Relaxed structures from a DFT study of the aqueous equilibrium [Al(HO2)(H2O)5]²⁺ + HO2⁻ ⇌ [Al(HO2)2(H2O)4]⁺ + H2O; ligand, in any protonation state: peroxide

They can include metastable forms and fragments. Learned potentials proposed many of the starting structures.

A dissolved species (1 Al, 10 H and 8 O atoms, charge +1, singlet), relaxed in B3LYP-D4 in a continuum of water:
19
pbc="F F F"
Al 0.052 0.025 -0.089
O 2.105 -1.743 0.473
O 1.716 -0.347 0.601
O -2.112 1.712 -0.435
O -1.61 0.392 -0.785
O 0.881 0.632 -1.78
O 0.26 1.828 0.588
O -0.785 -0.58 1.608
O -0.136 -1.76 -0.821
H -0.271 -0.516 2.43
H -0.932 -2.268 -0.594
H 0.449 1.949 1.534
H 0.383 0.507 -2.605
H 2.066 -2.062 1.392
H -2.21 2.137 -1.306
H -1.688 -0.282 1.81
H -0.61 2.26 0.401
H 0.644 -2.254 -0.465
H 1.799 0.368 -1.958

A dissolved species (1 Al, 8 H and 7 O atoms, charge +1, singlet), relaxed in B3LYP-D4 in a continuum of water:
16
pbc="F F F"
Al -0.133 0.159 0.067
O 0.873 1.498 2.257
O -0.153 0.57 1.817
O -2.308 0.159 -1.622
O -1.098 0.878 -1.266
O -1.494 -1.121 0.441
O 1.195 1.48 -0.28
O 1.049 -1.21 -0.414
H 1.444 0.932 2.807
H -2.096 -0.175 -2.512
H -1.328 -2.033 0.731
H -2.146 -1.119 -0.298
H 1.565 1.785 0.582
H 1.911 1.383 -0.929
H 1.945 -1.065 -0.764
H 0.775 -2.121 -0.616

A dissolved species (1 Al, 10 H and 8 O atoms, charge +1, singlet), relaxed in B3LYP-D4 in a continuum of water:
19
pbc="F F F"
Al 0.004 -0.014 -0.007
O 2.58 -0.843 0.644
O 1.23 -0.725 1.166
O -2.024 -0.056 -1.912
O -1.295 0.819 -1.009
O 1.354 0.156 -1.402
O 0.402 1.814 0.609
O -1.26 -0.321 1.469
O -0.447 -1.75 -0.77
H -0.924 -0.459 2.371
H -1.222 -1.586 -1.359
H 0.706 1.914 1.527
H 2.204 -0.117 -0.979
H 3.076 -0.211 1.194
H -2.933 -0.002 -1.569
H -2.018 0.284 1.538
H -0.236 2.529 0.442
H -0.687 -2.465 -0.158
H 1.489 1.034 -1.794

A dissolved species (1 Al, 10 H and 8 O atoms, charge +1, singlet), relaxed in B3LYP-D4 in a continuum of water:
19
pbc="F F F"
Al 0.096 0.162 -0.075
O 1.552 -0.648 2.157
O 1.681 -0.252 0.765
O -2.211 -0.302 -1.558
O -1.382 0.752 -1
O 1.263 0.507 -1.62
O 0.253 2.057 0.427
O -0.916 -0.25 1.544
O -0.198 -1.662 -0.704
H -0.232 -0.469 2.223
H -1.086 -1.645 -1.136
H 0.887 2.276 1.13
H 0.828 0.568 -2.487
H 1.824 -1.582 2.138
H -2.181 -0.109 -2.512
H -1.49 0.442 1.911
H -0.55 2.578 0.593
H -0.196 -2.386 -0.056
H 2.059 -0.037 -1.742

A dissolved species with 12 outer waters (1 Al, 34 H and 20 O atoms, charge +1, singlet), relaxed in B3LYP-D4 in a continuum of water:
55
pbc="F F F"
Al 0.253 0.774 -0.183
O 2.765 -0.034 0.806
O 1.411 0.262 1.222
O -1.077 0.42 -2.674
O -0.987 1.305 -1.525
O 1.564 2.011 -0.913
O -0.458 2.217 0.882
O -1.113 -0.401 0.546
O 0.934 -0.604 -1.343
H -0.811 -1.095 1.177
H 0.393 -0.554 -2.162
H 0.1 2.492 1.649
H 2.251 2.39 -0.307
H 3.22 0.835 0.914
H -1.698 -0.286 -2.342
H -1.699 -0.841 -0.14
H -1.409 2.18 1.205
H 0.887 -1.553 -1.007
H 1.173 2.75 -1.447
O 0.788 -3.057 -0.395
H 0.63 -2.869 0.558
H 1.687 -3.475 -0.426
O -5.043 -0.433 -1.193
H -4.598 0.45 -1.189
H -5.583 -0.442 -1.998
O 0.374 -2.02 2.129
H 0.356 -2.225 3.075
H 0.912 -1.193 2.01
O -2.524 -1.44 -1.41
H -3.499 -1.296 -1.369
H -2.321 -2.401 -1.523
O 3.838 -2.351 1.832
H 3.477 -1.482 1.535
H 4.77 -2.181 2.036
O -2.995 2.23 1.607
H -3.26 1.431 2.088
H -3.349 2.112 0.689
O 1.436 2.4 2.835
H 1.3 2.326 3.791
H 1.496 1.476 2.478
O 0.034 3.609 -2.455
H -0.357 4.371 -2.001
H -0.536 2.836 -2.203
O 3.393 2.659 0.947
H 4.171 3.235 0.922
H 2.896 2.869 1.768
O -1.499 -3.947 -1.635
H -0.654 -3.728 -1.171
H -1.904 -4.652 -1.107
O 3.32 -4.052 -0.252
H 3.603 -3.45 0.483
H 3.872 -3.804 -1.009
O -3.548 1.872 -1.026
H -2.588 1.692 -1.24
H -3.793 2.66 -1.534
